Relaxed structures: P-62m TaN(10-10) on P63/mmc WSe2(0001)

2 cells of TaN(10-10) on 3 of WSe2(0001), with [1-213] along [1-100]; the film is strained by −1.6% and −4.7% in the plane and +2.9% along its normal. The learned potential PET-MAD placed the film on the substrate, for up to three pairs of terminations. DFT then relaxed up to 6 Å on each side of the interface, with the rest of the substrate held and the rest of the film rigid, and the same atoms of each slab alone.

The interface (18 N, 24 Se, 18 Ta and 12 W atoms), relaxed in r2SCAN+rVV10:
72
Lattice="0 5.7146 0 -4.949 -2.8573 0 0 0 51.2" pbc="T T F"
Se -4.942 0.946 6.661
Se -1.643 0.946 6.661
Se -3.293 3.803 6.661
W -4.945 -0.959 8.325
W -3.296 1.898 8.325
W -1.646 4.755 8.325
Se -4.945 0.945 9.985
Se -1.646 0.945 9.985
Se -3.295 3.802 9.985
Se -1.65 -0.952 13.301
Se -3.299 1.905 13.301
Se 0 1.905 13.301
W -3.299 -1.905 14.968
W -1.65 0.952 14.968
W 0 3.81 14.968
Se -1.65 -0.952 16.634
Se -3.299 1.905 16.634
Se 0 1.905 16.634
Se -3.299 -1.905 19.843
Se -1.65 0.952 19.843
Se 0 3.81 19.843
W -1.65 -0.952 21.509
W -3.299 1.905 21.509
W 0 1.905 21.509
Se -3.299 -1.905 23.175
Se -1.65 0.952 23.175
Se 0 3.81 23.175
Se -0.064 0.01 26.426
Se -3.369 0.001 26.451
Se -1.694 2.882 26.489
W -1.683 -0.891 28.128
W -3.397 1.918 28.096
W -0.03 1.872 28.131
Se -1.718 2.88 29.749
Se -3.381 0.034 29.784
Se -0.026 5.668 29.883
Ta -4.156 1.477 32.295
Ta -1.676 2.905 32.345
N -4.651 -0.513 32.575
N -2.181 0.913 32.568
N -3.448 3.089 33.472
N -0.957 4.528 33.462
Ta -2.96 -0.59 33.837
Ta -0.485 0.834 33.852
Ta -2.971 2.29 35.309
Ta -0.498 3.716 35.306
N -4.447 -0.873 35.357
N -1.972 0.556 35.356
Ta -2.957 -0.596 36.87
Ta -0.483 0.833 36.872
N -3.429 3.08 37.14
N -0.954 4.508 37.138
N -4.669 -0.492 38.128
N -2.195 0.937 38.128
Ta -4.197 1.556 38.425
Ta -1.723 2.985 38.425
Ta -4.208 -1.279 39.947
Ta -1.734 0.15 39.947
N -3.215 2.711 39.958
N -0.74 4.14 39.958
Ta -4.186 1.537 41.482
Ta -1.712 2.966 41.482
N -4.653 -0.513 41.756
N -2.178 0.916 41.756
N -3.405 3.042 42.834
N -0.93 4.471 42.834
Ta -2.97 -0.57 43.086
Ta -0.495 0.859 43.086
N -4.51 -0.765 44.479
N -2.035 0.664 44.479
Ta -2.965 2.299 44.628
Ta -0.49 3.727 44.628

The strained slab of P-62m TaN(10-10) alone (18 N and 18 Ta atoms), relaxed in r2SCAN+rVV10:
36
Lattice="0 5.7146 0 -4.949 -2.8573 0 0 0 25.6" pbc="T T F"
Ta -4.188 1.481 6.658
Ta -1.713 2.91 6.658
N -4.702 -0.489 6.808
N -2.228 0.94 6.808
N -3.488 3.124 7.746
N -1.014 4.553 7.746
Ta -3.004 -0.575 8.119
Ta -0.529 0.854 8.119
N -4.496 -0.845 9.63
N -2.022 0.583 9.63
Ta -3.021 2.312 9.589
Ta -0.546 3.741 9.589
Ta -3.006 -0.569 11.147
Ta -0.531 0.86 11.147
N -3.476 3.105 11.416
N -1.002 4.534 11.416
N -4.716 -0.466 12.408
N -2.242 0.962 12.408
Ta -4.245 1.582 12.704
Ta -1.77 3.011 12.704
Ta -4.255 -1.253 14.227
Ta -1.781 0.176 14.227
N -3.262 2.737 14.237
N -0.787 4.166 14.237
Ta -4.233 1.563 15.762
Ta -1.759 2.992 15.762
N -4.7 -0.487 16.035
N -2.226 0.942 16.035
N -3.452 3.068 17.114
N -0.978 4.497 17.114
Ta -3.017 -0.544 17.366
Ta -0.543 0.885 17.366
N -4.557 -0.739 18.759
N -2.083 0.69 18.759
Ta -3.012 2.324 18.908
Ta -0.538 3.753 18.908

The interface (18 N, 24 Se, 18 Ta and 12 W atoms), relaxed in r2SCAN+rVV10:
72
Lattice="0 5.7146 0 -4.949 -2.8573 0 0 0 51.2" pbc="T T F"
Se -4.942 0.946 6.566
Se -1.643 0.946 6.566
Se -3.293 3.803 6.566
W -4.945 -0.959 8.229
W -3.296 1.898 8.229
W -1.646 4.755 8.229
Se -4.945 0.945 9.889
Se -1.646 0.945 9.889
Se -3.295 3.802 9.889
Se -1.65 -0.952 13.205
Se -3.299 1.905 13.205
Se 0 1.905 13.205
W -3.299 -1.905 14.872
W -1.65 0.952 14.872
W 0 3.81 14.872
Se -1.65 -0.952 16.538
Se -3.299 1.905 16.538
Se 0 1.905 16.538
Se -3.299 -1.905 19.747
Se -1.65 0.952 19.747
Se 0 3.81 19.747
W -1.65 -0.952 21.413
W -3.299 1.905 21.413
W 0 1.905 21.413
Se -3.299 -1.905 23.08
Se -1.65 0.952 23.08
Se 0 3.81 23.08
Se -3.358 1.882 26.328
Se -0.024 1.9 26.358
Se -1.683 4.734 26.366
W -1.7 0.957 27.987
W -3.344 3.764 28.018
W -0.013 3.797 28.043
Se -1.711 -0.916 29.673
Se -3.304 1.869 29.691
Se -0.034 1.862 29.722
Ta -4.652 -1.686 32.375
Ta -2.149 -0.326 32.362
N -3.71 2.371 32.54
N -1.201 3.738 32.526
Ta -4.66 1.167 33.918
Ta -2.195 2.593 33.916
N -2.636 0.515 34.17
N -0.161 1.943 34.185
N -1.413 4.107 35.247
N -3.89 2.684 35.253
Ta -3.411 -0.998 35.503
Ta -0.941 0.428 35.505
N -4.904 -1.273 37.031
N -2.431 0.155 37.031
Ta -3.43 1.883 37.044
Ta -0.954 3.311 37.043
Ta -3.423 -0.981 38.556
Ta -0.948 0.447 38.556
N -3.893 2.683 38.853
N -1.419 4.112 38.853
N -2.656 0.541 39.825
N -0.182 1.969 39.825
Ta -4.658 1.152 40.128
Ta -2.184 2.581 40.128
Ta -4.668 -1.684 41.634
Ta -2.193 -0.255 41.634
N -3.666 2.291 41.676
N -1.191 3.72 41.676
Ta -4.622 1.095 43.198
Ta -2.147 2.523 43.198
N -2.612 0.467 43.533
N -0.137 1.895 43.533
N -3.817 2.562 44.54
N -1.343 3.99 44.54
Ta -3.309 -1.183 44.568
Ta -0.835 0.245 44.568

The strained slab of P-62m TaN(10-10) alone (18 N and 18 Ta atoms), relaxed in r2SCAN+rVV10:
36
Lattice="0 5.7146 0 -4.949 -2.8573 0 0 0 25.6" pbc="T T F"
Ta -4.676 -1.755 6.759
Ta -2.199 -0.33 6.761
N -3.719 2.299 6.838
N -1.241 3.722 6.835
Ta -4.698 1.134 8.238
Ta -2.223 2.562 8.238
N -2.666 0.471 8.531
N -0.192 1.899 8.532
N -3.914 2.633 9.587
N -1.439 4.061 9.586
Ta -3.439 -1.045 9.848
Ta -0.965 0.384 9.848
N -4.93 -1.321 11.371
N -2.455 0.107 11.371
Ta -3.454 1.834 11.383
Ta -0.979 3.263 11.383
Ta -3.448 -1.03 12.897
Ta -0.973 0.398 12.897
N -3.918 2.634 13.194
N -1.443 4.063 13.194
N -2.681 0.492 14.165
N -0.206 1.92 14.165
Ta -4.683 1.103 14.469
Ta -2.208 2.532 14.469
Ta -4.692 -1.733 15.975
Ta -2.218 -0.304 15.975
N -3.69 2.243 16.017
N -1.216 3.671 16.017
Ta -4.646 1.046 17.538
Ta -2.172 2.474 17.538
N -2.636 0.418 17.874
N -0.162 1.846 17.874
Ta -3.334 -1.232 18.909
Ta -0.859 0.196 18.909
N -3.842 2.513 18.881
N -1.367 3.941 18.881

The interface (18 N, 24 Se, 18 Ta and 12 W atoms), relaxed in r2SCAN+rVV10:
72
Lattice="0 5.7146 0 -4.949 -2.8573 0 0 0 51.84" pbc="T T F"
Se -4.942 0.946 6.724
Se -1.643 0.946 6.724
Se -3.293 3.803 6.724
W -4.945 -0.959 8.388
W -3.296 1.898 8.388
W -1.646 4.755 8.388
Se -4.945 0.945 10.049
Se -1.646 0.945 10.049
Se -3.295 3.802 10.049
Se -1.65 -0.952 13.364
Se -3.299 1.905 13.364
Se 0 1.905 13.364
W -3.299 -1.905 15.031
W -1.65 0.952 15.031
W 0 3.81 15.031
Se -1.65 -0.952 16.697
Se -3.299 1.905 16.697
Se 0 1.905 16.697
Se -3.299 -1.905 19.906
Se -1.65 0.952 19.906
Se 0 3.81 19.906
W -1.65 -0.952 21.572
W -3.299 1.905 21.572
W 0 1.905 21.572
Se -3.299 -1.905 23.239
Se -1.65 0.952 23.239
Se 0 3.81 23.239
Se -4.924 -0.944 26.524
Se -3.31 1.899 26.5
Se -1.642 4.748 26.545
W -4.907 0.943 28.212
W -1.65 0.988 28.158
W -3.312 3.777 28.197
Se -1.678 -0.903 29.799
Se -4.946 -0.974 29.931
Se -3.262 1.866 29.87
N -2.564 3.426 32.293
N -0.051 4.867 32.303
Ta -4.495 -1.788 32.535
Ta -1.994 -0.392 32.535
N -3.543 -0.55 34.028
N -1.087 0.873 34.031
Ta -4.54 1.175 34.026
Ta -2.078 2.599 34.02
Ta -4.541 -1.696 35.556
Ta -2.067 -0.266 35.558
N -2.538 3.407 35.847
N -0.064 4.837 35.85
N -3.777 -0.161 36.835
N -1.304 1.267 36.836
Ta -3.302 1.875 37.115
Ta -0.828 3.303 37.117
Ta -3.311 -0.974 38.641
Ta -0.836 0.455 38.641
N -4.787 1.591 38.643
N -2.312 3.02 38.643
Ta -3.292 1.856 40.182
Ta -0.818 3.284 40.182
N -3.762 -0.19 40.454
N -1.287 1.238 40.454
N -2.517 3.369 41.492
N -0.042 4.797 41.492
Ta -4.528 -1.719 41.714
Ta -2.054 -0.291 41.714
N -3.562 -0.536 43.218
N -1.088 0.893 43.218
Ta -4.56 1.197 43.364
Ta -2.085 2.626 43.364
Ta -4.477 -1.804 44.667
Ta -2.002 -0.375 44.667
N -2.595 3.508 45.095
N -0.12 4.937 45.095

The strained slab of P-62m TaN(10-10) alone (18 N and 18 Ta atoms), relaxed in r2SCAN+rVV10:
36
Lattice="0 5.7146 0 -4.949 -2.8573 0 0 0 25.92" pbc="T T F"
N -2.7 3.681 6.421
N -0.225 5.109 6.421
Ta -4.524 -1.737 6.976
Ta -2.049 -0.308 6.976
Ta -4.608 1.265 8.225
Ta -2.133 2.694 8.225
N -3.615 -0.45 8.437
N -1.14 0.978 8.437
Ta -4.575 -1.644 9.904
Ta -2.101 -0.216 9.904
N -2.554 3.427 10.106
N -0.079 4.856 10.106
N -3.811 -0.112 11.164
N -1.336 1.317 11.164
Ta -3.334 1.922 11.428
Ta -0.86 3.351 11.428
Ta -3.342 -0.927 12.959
Ta -0.868 0.502 12.959
N -4.818 1.638 12.96
N -2.344 3.067 12.96
Ta -3.324 1.903 14.5
Ta -0.85 3.332 14.5
N -3.793 -0.143 14.771
N -1.319 1.286 14.771
N -2.548 3.416 15.809
N -0.074 4.845 15.809
Ta -4.56 -1.672 16.032
Ta -2.085 -0.243 16.032
N -3.594 -0.488 17.535
N -1.119 0.94 17.535
Ta -4.591 1.245 17.681
Ta -2.117 2.673 17.681
Ta -4.508 -1.756 18.984
Ta -2.034 -0.327 18.984
N -2.626 3.556 19.412
N -0.151 4.984 19.412
